Relaxed surfaces of P4S3 (Pnma)

Miller indices refer to the conventional cell with roughly a = 10.7 Å, b = 9.9 Å, c = 14.3 Å. A slab's termination, or an adsorbate's site, needn't be the most stable one. Unless it was free, the lattice is the bulk crystal's, which may come from another functional.

A (001) slab (32 P and 24 S atoms), relaxed in r2SCAN+rVV10:
56
Lattice="9.5666 0 0 0 10.4354 0 0 0 27.2957" pbc="T T F"
P 1.272 5.667 6.72
P 3.512 5.667 6.72
P 7.175 9.571 6.836
P 2.392 7.404 7.588
P 6.056 7.976 7.949
P 8.294 7.976 7.949
S 7.175 0.757 8.16
S 0.779 4.504 8.388
S 4.004 4.504 8.388
S 2.392 6.984 9.644
P 2.392 4.872 9.709
S 5.571 8.9 9.764
S 8.779 8.9 9.764
P 7.175 10.25 10.05
P 2.392 0.297 10.226
S 0.784 1.612 10.618
S 3.999 1.612 10.618
P 7.175 5.568 10.634
S 7.175 3.46 10.682
S 5.56 5.93 11.951
S 8.79 5.93 11.951
S 2.392 9.655 12.046
P 1.268 2.406 12.494
P 3.515 2.406 12.494
P 7.175 3.029 12.738
P 2.392 0.737 13.492
P 6.056 4.761 13.62
P 8.294 4.761 13.62
P 6.056 9.979 13.675
P 8.294 9.979 13.675
P 2.392 5.954 13.804
P 7.175 8.247 14.558
P 1.268 7.623 14.802
P 3.515 7.623 14.802
S 5.56 0.712 15.344
S 8.79 0.712 15.344
S 2.392 4.438 15.25
S 7.175 8.677 16.614
P 7.175 0.35 16.662
S 0.784 6.83 16.678
S 3.999 6.83 16.678
P 2.392 5.515 17.07
P 7.175 5.032 17.246
S 5.571 3.682 17.532
S 8.779 3.682 17.532
P 2.392 10.09 17.586
S 2.392 1.766 17.652
S 0.779 9.722 18.908
S 4.004 9.722 18.908
S 7.175 5.975 19.136
P 6.056 2.758 19.347
P 8.294 2.758 19.347
P 2.392 2.186 19.708
P 7.175 4.354 20.459
P 1.272 0.449 20.575
P 3.512 0.449 20.575

A (001) slab (32 P and 24 S atoms), relaxed in r2SCAN+rVV10:
56
Lattice="9.5666 0 0 0 10.4354 0 0 0 27.2242" pbc="T T F"
P 7.175 5.109 6.667
S 5.564 3.786 6.983
S 8.786 3.786 6.983
P 2.392 10.068 7.082
S 2.392 1.74 7.18
S 0.779 9.667 8.383
S 4.004 9.667 8.383
S 7.175 6.101 8.531
P 6.05 2.901 8.82
P 8.3 2.901 8.82
P 2.392 2.108 9.245
P 7.175 4.515 9.904
P 1.272 0.356 10.085
P 3.511 0.356 10.085
P 1.272 5.643 10.192
P 3.512 5.643 10.192
P 7.175 9.666 10.281
P 2.392 7.372 11.079
P 6.052 8.039 11.35
P 8.298 8.039 11.35
S 7.175 0.81 11.655
S 0.777 4.474 11.859
S 4.006 4.474 11.859
S 2.392 6.942 13.134
P 2.392 4.831 13.182
S 5.572 8.909 13.192
S 8.778 8.909 13.192
P 7.175 10.25 13.521
P 2.392 0.186 13.703
S 0.788 1.527 14.032
S 3.995 1.527 14.032
P 7.175 5.604 14.043
S 7.175 3.493 14.09
S 5.56 5.962 15.366
S 8.79 5.962 15.366
S 2.392 9.625 15.57
P 1.268 2.396 15.874
P 3.515 2.396 15.874
P 7.175 3.063 16.146
P 2.392 0.769 16.943
P 6.055 4.793 17.032
P 8.295 4.793 17.032
P 6.055 10.08 17.139
P 8.295 10.08 17.139
P 2.392 5.92 17.321
P 7.175 8.327 17.979
P 1.266 7.535 18.405
P 3.517 7.535 18.405
S 2.392 4.334 18.693
S 5.562 0.768 18.842
S 8.788 0.768 18.842
S 7.175 8.696 20.044
P 7.175 0.368 20.142
S 0.781 6.649 20.241
S 4.003 6.649 20.241
P 2.392 5.326 20.557

A (010) slab (64 P and 48 S atoms), relaxed in r2SCAN+rVV10:
112
Lattice="10.4354 0 0 0 13.736 0 0 0 31.2186" pbc="T T F"
S 5.913 1.743 6.847
S 0.696 5.125 6.847
S 3.796 7.22 6.751
S 9.014 13.384 6.751
P 2.833 9.029 7.191
P 8.051 11.575 7.191
P 4.639 3.348 7.278
P 9.856 3.52 7.278
P 4.388 10.183 8.339
P 9.606 10.421 8.339
P 2.951 2.397 8.42
P 8.169 4.471 8.42
P 5.101 6.962 8.389
S 6.016 8.865 8.385
S 0.798 11.739 8.385
P 10.318 13.642 8.389
S 3.507 0.374 8.484
P 5.614 0.455 8.496
P 0.397 6.413 8.496
S 8.725 6.494 8.484
P 2.786 9.055 9.436
P 8.004 11.549 9.436
P 4.616 3.421 9.515
P 9.834 3.447 9.515
S 3.718 7.26 9.966
S 8.936 13.344 9.966
S 5.886 1.845 10.068
S 0.668 5.023 10.068
S 1.539 0.41 11.622
S 6.757 6.458 11.622
S 9.748 8.626 11.563
S 4.531 11.978 11.563
P 2.432 2.238 12.121
P 7.65 4.63 12.121
P 0.533 10.258 12.055
P 5.751 10.346 12.055
P 0.201 0.078 13.226
S 9.666 1.954 13.249
S 4.448 4.914 13.249
P 5.419 6.791 13.226
S 1.751 7.279 13.169
P 10.077 7.293 13.177
P 2.245 9.322 13.167
P 7.462 11.282 13.167
P 4.859 13.311 13.177
S 6.969 13.325 13.169
P 0.823 3.316 13.262
P 6.041 3.552 13.262
P 0.542 10.257 14.291
P 5.759 10.347 14.291
P 2.438 2.212 14.367
P 7.655 4.656 14.367
S 1.551 0.374 14.83
S 6.769 6.494 14.83
S 9.76 8.625 14.791
S 4.542 11.979 14.791
S 5.894 1.757 16.427
S 0.676 5.111 16.427
S 3.667 7.242 16.388
S 8.884 13.362 16.388
P 4.676 3.389 16.928
P 9.894 3.479 16.928
P 2.78 9.08 16.852
P 7.998 11.524 16.852
S 3.467 0.411 18.05
P 5.576 0.425 18.042
P 0.359 6.443 18.042
S 8.685 6.457 18.05
P 5.017 6.946 17.992
S 5.987 8.822 17.97
P 4.395 10.184 17.957
P 9.612 10.42 17.957
S 0.769 11.782 17.97
P 10.234 13.659 17.992
P 2.973 2.454 18.051
P 8.191 4.414 18.051
P 2.786 9.106 19.097
P 8.004 11.498 19.097
P 4.684 3.39 19.164
P 9.902 3.478 19.164
S 3.678 7.279 19.597
S 8.896 13.326 19.597
S 5.905 1.758 19.655
S 0.687 5.11 19.655
S 9.767 8.713 21.15
S 4.549 11.891 21.15
S 1.5 0.392 21.252
S 6.717 6.476 21.252
P 0.602 10.289 21.704
P 5.819 10.315 21.704
P 2.431 2.187 21.782
P 7.649 4.681 21.782
S 1.71 7.242 22.735
P 10.039 7.323 22.723
P 4.821 13.281 22.723
S 6.928 13.363 22.735
P 0.117 0.094 22.829
S 9.637 1.997 22.833
S 4.419 4.871 22.833
P 5.335 6.774 22.829
P 2.267 9.265 22.798
P 7.484 11.339 22.798
P 0.829 3.315 22.879
P 6.047 3.553 22.879
P 0.579 10.216 23.941
P 5.797 10.388 23.941
P 2.384 2.161 24.027
P 7.602 4.707 24.027
S 9.74 8.611 24.371
S 4.522 11.993 24.371
S 1.422 0.352 24.468
S 6.64 6.516 24.468

A (100) slab (32 P and 24 S atoms), relaxed in r2SCAN+rVV10:
56
Lattice="9.5666 0 0 0 13.736 0 0 0 23.7145" pbc="T T F"
P 6.051 4.424 6.77
P 8.299 4.424 6.77
P 7.175 11.273 7.12
S 5.573 6.331 7.492
S 8.777 6.331 7.492
S 7.175 13.329 7.53
S 2.392 8.989 8.413
P 7.175 3.488 8.469
S 0.782 1.691 8.564
S 4.001 1.691 8.564
P 7.175 6.761 8.802
P 2.392 0.377 8.942
P 6.056 10.397 8.859
P 8.294 10.397 8.859
P 2.392 7.068 9.293
P 7.175 13.392 9.639
P 1.27 3.381 9.707
P 3.513 3.381 9.707
S 7.175 4.978 9.939
S 5.567 12.071 10.02
S 8.783 12.071 10.02
P 2.392 10.263 10.074
S 0.788 7.31 10.651
S 3.996 7.31 10.651
S 2.392 0.46 11.056
P 2.392 2.521 11.445
P 1.269 9.097 11.63
P 3.514 9.097 11.63
P 6.053 2.229 12.084
P 8.297 2.229 12.084
P 7.175 9.389 12.269
S 7.175 7.328 12.658
S 5.571 0.442 13.064
S 8.779 0.442 13.064
P 7.175 3.395 13.641
S 0.784 5.203 13.695
S 3.999 5.203 13.695
S 2.392 11.847 13.776
P 6.053 10.249 14.008
P 8.297 10.249 14.008
P 2.392 6.524 14.075
P 7.175 0.2 14.421
P 7.175 7.245 14.772
P 1.273 3.529 14.856
P 3.51 3.529 14.856
P 2.392 13.629 14.913
S 5.565 8.559 15.15
S 8.785 8.559 15.15
P 2.392 10.356 15.245
S 7.175 2.121 15.302
S 2.392 6.461 16.184
S 0.79 13.199 16.222
S 3.994 13.199 16.222
P 2.392 4.405 16.594
P 1.268 11.292 16.945
P 3.516 11.292 16.945

A (210) slab (96 P and 72 S atoms), relaxed in r2SCAN+rVV10:
168
Lattice="13.736 0 0 0 21.794 0 0 0 27.866" pbc="T T F"
S 8.674 6.105 6.857
S 11.93 17.002 6.857
S 2.219 7.369 7.462
S 4.649 18.266 7.462
P 9.244 0.667 7.799
P 11.36 11.564 7.799
P 7.354 7.36 7.925
P 13.25 18.257 7.925
P 10.313 5.936 8.153
P 0.252 7.028 8.152
S 13.21 10.678 8.219
P 10.291 16.833 8.153
P 6.616 17.925 8.152
S 7.394 21.575 8.219
S 8.688 8.92 8.427
S 11.916 19.817 8.427
P 2.512 1.393 8.586
S 0.392 4.968 8.591
P 4.356 12.29 8.586
S 6.476 15.865 8.591
S 0.45 1.221 8.942
P 9.123 2.634 8.875
S 6.418 12.118 8.942
P 11.481 13.531 8.875
P 3.399 6.536 8.976
P 3.469 17.433 8.976
P 10.325 7.894 9.243
P 10.279 18.791 9.243
P 3.509 10.456 9.572
P 3.359 21.353 9.572
S 7.218 2.593 9.747
S 13.386 13.49 9.747
P 10.183 0.902 9.824
P 2.126 4.857 9.764
S 7.343 6.332 9.771
P 10.421 11.799 9.824
P 4.742 15.754 9.764
S 13.261 17.229 9.771
P 6.93 0.536 10.139
S 0.436 7.787 10.122
P 13.674 11.433 10.139
S 6.432 18.684 10.122
P 9.387 6.09 10.188
P 11.218 16.987 10.188
S 5.196 9.488 10.345
S 1.672 20.385 10.345
P 3.381 1.519 10.647
P 3.487 12.416 10.647
P 0.37 0.202 10.788
P 2.159 6.832 10.826
P 6.498 11.099 10.788
P 4.709 17.729 10.826
S 8.748 0.109 11.127
S 11.856 11.006 11.127
S 12.024 3.553 11.443
S 8.58 14.45 11.443
S 1.704 1.412 11.898
S 5.164 12.309 11.898
S 4.879 4.933 12.058
S 1.989 15.83 12.058
P 13.339 4.814 12.515
P 9.128 9.015 12.459
P 7.265 15.711 12.515
P 11.476 19.912 12.459
P 10.355 3.436 12.709
P 10.249 14.333 12.709
P 6.755 4.466 12.911
S 12.012 6.404 12.949
P 0.113 15.363 12.911
S 8.592 17.301 12.949
S 7.299 8.159 13.012
S 13.305 19.056 13.012
P 2.494 9.776 13.105
P 4.374 20.673 13.105
S 6.441 2.414 13.317
S 0.427 13.311 13.317
P 11.477 0.087 13.535
P 3.517 4.168 13.455
S 0.439 9.568 13.484
P 9.127 10.984 13.535
P 3.351 15.065 13.455
S 6.429 20.465 13.484
P 10.349 5.413 13.756
P 10.255 16.31 13.756
P 3.387 7.982 14.11
P 3.481 18.879 14.11
P 4.609 2.411 14.33
P 2.259 13.308 14.33
S 13.297 3.827 14.382
P 10.219 9.227 14.411
S 7.307 14.724 14.382
P 10.385 20.124 14.411
S 13.31 0.084 14.549
S 7.295 10.981 14.549
P 11.242 3.619 14.761
P 9.362 14.516 14.761
S 6.437 5.236 14.854
S 1.724 6.991 14.917
S 0.431 16.133 14.854
S 5.144 17.888 14.917
P 6.981 8.929 14.955
P 13.623 19.826 14.955
P 3.381 9.959 15.157
P 3.487 20.856 15.157
P 4.608 4.381 15.407
P 0.397 8.581 15.351
P 2.26 15.278 15.407
P 6.471 19.478 15.351
S 8.857 8.463 15.808
S 11.747 19.36 15.808
S 8.572 1.086 15.968
S 12.032 11.983 15.968
S 1.712 9.842 16.423
S 5.156 20.739 16.423
S 1.88 2.389 16.739
S 4.988 13.286 16.739
P 11.577 6.563 17.04
P 9.027 17.46 17.04
P 7.238 2.296 17.078
P 13.366 13.193 17.078
P 10.249 0.979 17.219
P 10.355 11.876 17.219
S 8.54 3.907 17.521
S 12.064 14.804 17.521
P 0.062 1.962 17.727
S 13.3 5.608 17.744
P 4.35 7.305 17.678
P 6.806 12.859 17.727
S 7.304 16.505 17.744
P 2.519 18.202 17.678
P 3.315 1.597 18.042
P 3.553 12.494 18.042
S 6.393 7.064 18.095
P 11.61 8.538 18.102
S 6.518 10.802 18.119
S 0.475 17.961 18.095
P 8.994 19.435 18.102
S 0.35 21.699 18.119
P 10.227 2.94 18.294
P 10.377 13.837 18.294
P 3.411 5.502 18.623
P 3.457 16.399 18.623
S 7.318 1.277 18.924
P 10.337 6.859 18.89
S 13.286 12.174 18.924
P 10.267 17.756 18.89
P 4.613 10.761 18.991
P 2.255 21.658 18.991
P 9.38 1.105 19.28
S 13.344 8.428 19.275
P 11.224 12.002 19.28
S 7.26 19.325 19.275
S 5.048 4.475 19.439
S 1.82 15.372 19.439
S 0.526 2.718 19.647
S 6.342 13.615 19.647
P 13.484 6.367 19.714
P 3.423 7.459 19.713
P 7.12 17.264 19.714
P 3.445 18.356 19.713
P 6.382 6.036 19.941
P 0.486 16.933 19.941
P 2.376 1.831 20.067
P 4.492 12.729 20.067
S 11.517 6.027 20.404
S 9.087 16.924 20.404
S 5.062 7.291 21.009
S 1.806 18.188 21.009

A (101) slab (64 P and 48 S atoms), relaxed in r2SCAN+rVV10 with the first 71 atoms held:
112
Lattice="9.5666 0 0 0 17.2504 0 0 0 32.6524" pbc="T T F"
P 6.052 0.306 10.959
P 8.298 0.306 10.959
S 2.392 15.496 11.218
P 7.175 2.148 11.587
S 2.392 6.183 11.741
P 6.057 11.09 11.743
P 8.293 11.09 11.743
S 5.561 13.126 11.7
S 8.789 13.126 11.7
S 2.392 9.709 12.444
P 1.274 3.068 12.536
P 3.51 3.068 12.536
S 5.571 16.63 12.774
S 8.779 16.63 12.774
P 2.392 11.758 12.883
S 5.571 7.378 13.25
S 8.779 7.378 13.25
P 2.392 4.834 13.352
S 7.175 2.022 13.679
P 6.052 5.381 13.656
P 8.298 5.381 13.656
P 7.175 17.19 14.035
P 7.175 8.443 14.127
P 2.392 0.061 14.446
P 2.392 8.807 14.355
P 1.269 11.869 14.826
P 3.515 11.869 14.826
S 2.392 15.229 14.803
P 7.175 12.417 15.129
S 0.787 9.873 15.232
S 3.996 9.873 15.232
P 7.175 5.493 15.599
S 0.787 0.62 15.708
S 3.996 0.62 15.708
P 6.057 14.183 15.946
P 8.293 14.183 15.946
S 7.175 7.541 16.038
P 1.274 6.16 16.739
P 3.51 6.16 16.739
S 7.175 11.067 16.741
S 0.777 4.124 16.782
S 4.006 4.124 16.782
P 2.392 15.102 16.895
S 7.175 1.754 17.264
P 1.269 16.945 17.523
P 3.515 16.945 17.523
P 2.392 3.272 17.856
S 5.561 13.595 17.896
S 8.789 13.595 17.896
P 7.175 17.09 18.132
P 2.392 11.23 18.362
P 7.175 12.333 18.429
P 2.392 6.473 18.66
P 7.175 3.041 18.936
S 0.777 9.968 18.895
S 4.006 9.968 18.895
P 6.052 6.619 19.268
P 8.298 6.619 19.268
S 2.392 4.559 19.528
P 7.175 8.461 19.896
S 5.561 2.189 20.009
S 8.789 2.189 20.009
P 6.057 0.153 20.052
P 8.293 0.153 20.052
S 2.392 12.496 20.05
P 1.274 9.38 20.845
P 3.51 9.38 20.845
S 2.392 16.022 20.753
S 5.571 5.693 21.083
S 8.779 5.693 21.083
P 2.392 0.82 21.192
P 7.175 5.959 6.842
P 6.055 7.748 7.605
P 8.295 7.748 7.605
S 7.175 4.652 8.48
S 0.778 15.103 8.471
S 4.005 15.103 8.471
P 1.272 17.138 8.456
P 3.512 17.138 8.456
S 7.175 12.685 8.949
P 2.392 14.231 9.525
S 5.568 7.22 9.57
S 8.782 7.22 9.57
P 7.175 10.778 9.819
P 2.392 4.919 10.053
P 7.175 5.963 10.133
P 2.392 0.168 10.377
S 0.778 3.662 10.585
S 4.005 3.662 10.585
P 7.175 13.971 10.619
S 5.573 13.701 21.568
S 8.777 13.701 21.568
P 2.392 11.144 21.662
P 6.054 11.686 21.871
P 8.296 11.686 21.871
S 7.175 8.323 21.99
P 7.175 6.239 22.342
P 7.175 14.72 22.502
P 2.392 15.15 22.692
P 2.392 6.542 22.851
P 1.264 0.97 23.121
P 3.519 0.97 23.121
S 2.392 4.467 23.239
S 0.793 16.229 23.556
S 3.99 16.229 23.556
P 7.175 11.702 23.817
S 0.791 7.127 24.104
S 3.993 7.127 24.104
S 7.175 13.721 24.364
P 2.392 4.378 25.331
P 1.269 6.225 25.931
P 3.514 6.225 25.931

A (111) slab (64 P and 48 S atoms), relaxed in r2SCAN+rVV10:
112
Lattice="14.1569 0 0 6.4647 15.4404 0 0 0 28.2153" pbc="T T F"
P 8.561 7.692 6.884
P 6.508 8.604 6.97
S 14.585 8.576 7.963
S 9.712 8.954 8.092
S 6.775 10.267 8.219
P 7.026 6.873 8.292
P 15.828 6.931 8.327
S 10.627 3.33 8.576
P 3.581 7.873 9.048
S 17.317 9.927 9.001
P 10.32 5.308 9.199
P 7.05 15.282 9.24
S 7.014 2.758 9.289
P 15.243 9.99 9.383
P 4.969 2.278 9.462
P 8.311 9.637 9.521
S 13.537 4.246 9.606
S 4.181 4.225 9.702
P 12.16 2.66 9.859
P 12.353 5.945 9.919
S 7.504 7.778 10.119
S 1.502 1.427 10.254
S 15.847 15.294 10.251
P 16.254 7.075 10.526
P 7.59 13.492 10.483
P 16.419 13.328 10.696
P 19.75 14.481 10.741
S 11.915 9.933 10.797
P 7.347 4.002 10.944
S 15.201 8.779 11.124
P 5.366 5.027 11.235
P 10.81 5.244 11.382
P 10.944 11.681 11.406
S 4.933 1.655 11.484
S 11.322 3.237 11.714
S 5.413 10.841 11.89
S 8.739 14.31 12.033
P 8.473 0.495 12.052
P 14.87 12.643 12.16
P 1.452 0.798 12.274
S 13.562 0.282 12.407
S 13.618 14.311 12.365
P 5.894 3.229 12.47
P 11.802 8.691 12.506
P 4.549 9.017 12.525
S 9.726 8.861 12.878
P 9.41 10.93 12.867
P 16.857 13.385 12.894
P 1.984 4.455 13.053
P 14.136 5.452 13.201
S 16.46 15.382 13.406
P 11.358 11.764 13.614
P 5.993 11.736 13.697
S 6.104 8.334 13.777
S 17.388 9.761 14.007
S 12.516 10.053 13.956
S 3.233 5.68 14.209
S 8.106 5.387 14.26
S 14.517 7.107 14.438
P 14.629 3.704 14.519
P 9.264 3.676 14.601
S 4.161 0.059 14.809
P 6.485 9.989 15.014
P 18.637 10.986 15.163
P 3.765 2.056 15.322
P 11.211 4.511 15.348
S 10.896 6.579 15.337
P 16.072 6.424 15.69
P 8.82 6.75 15.709
P 14.728 12.211 15.745
S 7.004 1.129 15.85
S 7.059 15.159 15.809
P 19.17 14.643 15.941
P 5.752 2.797 16.055
S 11.882 1.13 16.182
P 12.149 14.946 16.163
S 15.208 4.599 16.325
S 9.299 12.204 16.502
S 15.689 13.785 16.731
P 9.677 3.759 16.809
P 9.811 10.196 16.833
P 15.255 10.414 16.981
S 5.421 6.661 17.092
P 13.275 11.438 17.272
S 8.707 5.507 17.418
P 0.871 0.959 17.474
P 4.203 2.112 17.519
P 13.032 1.948 17.733
P 4.368 8.365 17.689
S 4.775 0.146 17.965
S 19.119 14.014 17.961
S 13.118 7.663 18.096
P 8.269 9.495 18.297
P 8.462 12.781 18.356
S 16.441 11.215 18.513
S 7.085 11.195 18.609
P 12.31 5.803 18.694
P 5.379 5.45 18.832
P 15.653 13.162 18.754
S 13.608 12.683 18.926
P 13.572 0.159 18.975
P 10.301 10.132 19.016
S 3.304 5.514 19.214
P 17.04 7.568 19.167
S 9.995 12.111 19.64
P 4.794 8.509 19.888
P 13.595 8.568 19.924
S 13.847 5.174 19.996
S 10.91 6.487 20.123
S 6.037 6.865 20.253
P 14.113 6.837 21.246
P 12.06 7.749 21.331

A (201) slab (96 P and 72 S atoms), relaxed in r2SCAN+rVV10 with the first 100 atoms held:
168
Lattice="9.5666 0 0 0 29.3873 0 0 0 30.2698" pbc="T T F"
S 0.777 16.078 10.938
S 4.006 16.078 10.938
P 7.175 11.587 11.021
S 0.787 22.03 11.076
S 3.996 22.03 11.076
P 1.269 24.06 11.252
P 3.515 24.06 11.252
P 1.274 3.425 11.444
P 3.51 3.425 11.444
P 1.274 18.043 11.473
P 3.51 18.043 11.473
S 2.392 6.638 11.562
P 2.392 14.957 11.727
P 7.175 24.5 11.698
P 7.175 0 11.998
S 7.175 2.098 12.245
S 2.392 27.289 12.18
P 2.392 0 12.427
P 2.392 4.888 12.727
P 7.175 14.43 12.697
S 7.175 22.749 12.862
P 6.057 11.344 12.952
P 8.293 11.344 12.952
P 6.057 25.963 12.98
P 8.293 25.963 12.98
P 6.052 5.327 13.172
P 8.298 5.327 13.172
S 2.392 9.821 13.234
S 5.571 7.357 13.348
S 8.779 7.357 13.348
P 2.392 17.801 13.403
S 5.561 13.309 13.486
S 8.789 13.309 13.486
S 2.392 15.719 13.694
S 0.787 0.18 13.795
S 3.996 0.18 13.795
P 6.052 17.768 14.028
P 8.298 17.768 14.028
P 2.392 11.662 14.234
P 2.392 26.576 14.15
P 7.175 8.131 14.491
P 2.392 22.448 14.463
S 0.777 21.086 14.617
S 4.006 21.086 14.617
S 5.561 24.848 14.685
S 8.789 24.848 14.685
P 2.392 8.415 14.811
P 7.175 23.486 14.839
P 7.175 4.884 15.068
P 7.175 19.357 15.152
P 1.269 28.166 15.274
P 3.515 28.166 15.274
S 5.571 16.367 15.507
S 8.779 16.367 15.507
S 7.175 0.828 15.608
S 0.777 3.237 15.816
S 4.006 3.237 15.816
P 7.175 28.133 15.899
S 0.787 9.19 15.954
S 3.996 9.19 15.954
S 7.175 6.726 16.068
P 1.269 11.219 16.13
P 3.515 11.219 16.13
P 1.274 19.971 16.322
P 3.51 19.971 16.322
P 1.274 5.202 16.35
P 3.51 5.202 16.35
S 2.392 23.184 16.44
P 2.392 2.116 16.605
P 7.175 11.659 16.575
P 7.175 16.546 16.875
S 2.392 14.448 17.058
S 7.175 18.645 17.122
P 2.392 16.547 17.304
P 7.175 1.59 17.575
P 2.392 21.434 17.604
S 7.175 9.909 17.74
P 6.057 27.891 17.829
P 8.293 27.891 17.829
P 6.057 13.122 17.858
P 8.293 13.122 17.858
P 6.052 21.874 18.05
P 8.298 21.874 18.05
S 2.392 26.367 18.111
S 5.571 23.903 18.226
S 8.779 23.903 18.226
P 2.392 4.96 18.281
S 5.561 0.469 18.364
S 8.789 0.469 18.364
S 2.392 2.878 18.572
S 0.787 16.726 18.673
S 3.996 16.726 18.673
P 6.052 4.927 18.906
P 8.298 4.927 18.906
P 2.392 13.736 19.028
P 2.392 28.208 19.112
P 7.175 24.678 19.368
S 5.561 12.007 19.562
S 8.789 12.007 19.562
P 7.175 10.645 19.717
P 7.175 7.963 6.845
S 2.392 10.504 7.327
P 2.392 12.615 7.376
S 7.175 6.195 7.972
P 6.057 9.411 8.146
P 8.293 9.411 8.146
S 5.57 19.97 8.318
S 8.78 19.97 8.318
P 6.052 17.932 8.358
P 8.298 17.932 8.358
S 2.392 22.673 8.353
S 0.783 12.931 8.706
S 4 12.931 8.706
P 6.051 1.234 9.148
P 8.299 1.234 9.148
P 2.392 9.993 9.356
P 7.175 20.861 9.364
P 2.392 24.507 9.361
P 2.392 5.902 9.584
S 0.779 4.545 9.741
S 4.004 4.545 9.741
S 5.567 8.271 9.834
S 8.783 8.271 9.834
P 2.392 21.264 9.925
P 7.175 6.9 9.959
P 7.175 2.813 10.278
P 1.269 11.685 10.319
P 3.514 11.685 10.319
P 7.175 17.7 10.285
S 5.578 29.207 10.616
S 8.772 29.207 10.616
S 7.175 13.668 10.727
S 7.175 19.635 11.087
P 2.392 9.673 19.348
S 0.784 8.302 19.48
S 3.999 8.302 19.48
P 2.392 24.985 19.717
P 7.175 6.622 19.861
P 7.175 21.435 19.944
P 1.272 15.324 20.15
P 3.511 15.324 20.15
S 5.567 3.687 20.525
S 8.783 3.687 20.525
S 7.175 17.434 20.5
P 7.175 15.348 20.736
S 0.783 19.764 20.697
S 4 19.764 20.697
S 7.175 23.271 20.948
S 0.793 25.769 20.857
S 3.99 25.769 20.857
P 1.266 27.803 21.003
P 3.517 27.803 21.003
P 1.273 21.751 21.144
P 3.51 21.751 21.144
P 1.274 7.172 21.175
P 3.51 7.172 21.175
S 2.392 10.39 21.331
P 2.392 18.685 21.548
P 7.175 4.01 21.854
S 7.175 6.121 21.893
P 2.392 8.628 22.468
P 7.175 18.141 22.491
P 6.055 15.048 22.654
P 8.295 15.048 22.654
P 2.392 21.596 23.085
S 5.562 16.998 23.24
S 8.788 16.998 23.24
S 2.392 19.537 23.478
